Hexagonal Zr3Ti3Ge2P from first principles

The starting structure is a guess, made by putting other elements into another crystal's structure, and relaxing or resizing it with learned potentials.

Method
The geometry is from r2SCAN (500 eV cutoff) under symmetry constraints. Values from the hybrid HSE06, PBEsol and the machine-learned potential PET-OMat-S follow a separate relaxation.

Computing times, on virtual CPUs of a shared Intel Xeon server
Method | k-points | One run
r2SCAN | 6×6×9 | 1.7 min on 1 CPU
PBEsol | 6×6×9 | 33 s on 1 CPU
r2SCAN+SOC | 6×6×9 | 1.9 min on 2 CPUs
HSE06 | 6×6×9 | 71 s on 8 CPUs
PET-OMat-S | n/a | under 1 s on 1 CPU
PBEsol+DMFT (w2dynamics) | 10×6×6 | not given
One run is the wall time to compute the 9-atom cell from scratch, at fixed geometry with those k-points, plus any analysis of its bands, orbitals and charges, which differs between methods. DMFT's k-points and times are for primitive cells, which can have fewer atoms, and one run covers its bands and all the iterations of its loop.

The formation energy's elemental references include orthorhombic P. HSE06 tends to make a metal's bands too wide and its moments too large, so a GGA is often nearer to measurement. The density of states is a broadened average over interpolated bands, and can be 20% or more from the value at the Fermi level itself.

Structure
The crystal is hexagonal (P-62m). Its primitive cell in POSCAR format:
Zr3Ti3Ge2P
1.0
6.9758 0 0
-3.4879 6.0412 0
0 0 3.7426
P Ti Ge Zr
1 3 2 3
Direct
0 0 0
0 0.2394 0.5
0.2394 0 0.5
0.7606 0.7606 0.5
0.6667 0.3333 0.5
0.3333 0.6667 0.5
0 0.6 0
0.6 0 0
0.4 0.4 0

Stability
At 0 K, r2SCAN finds no imaginary vibration in a supercell of 144 atoms.

Properties
Property | r2SCAN | HSE06 | PBEsol | PET-OMat-S
Formation energy (eV/atom) | −1.023 | −1.055 | −1.016 | −0.927
Volume per atom (Å³) | 17.52 | 17.34 | 17.06 | 17.60
Bulk modulus (GPa) | n/a | n/a | 150 | 133
Density of states at E_F (states/eV per atom) | 0.32 | 0.20 | 0.36 | n/a
Shear modulus (GPa) | n/a | n/a | 92 | 83
Debye temperature from elasticity (K) | n/a | n/a | 487 | 465
Highest phonon at Γ (cm⁻¹) | n/a | n/a | 422 | 412

It has no band gap in r2SCAN, and the states at the Fermi level are mainly Ti d and Zr d. It has none in HSE06 either. Dynamical mean-field theory (PBEsol+DMFT in w2dynamics; U = 3.7 eV and J = 0.57 eV on Ti d; a static U of 2 eV on P p) describes the paramagnet at 600 K. Such results depend on U and J, and some true Mott insulators stay metals. The paramagnet is a Fermi liquid. It has a mass enhancement of 1.1 and no large unscreened d moment.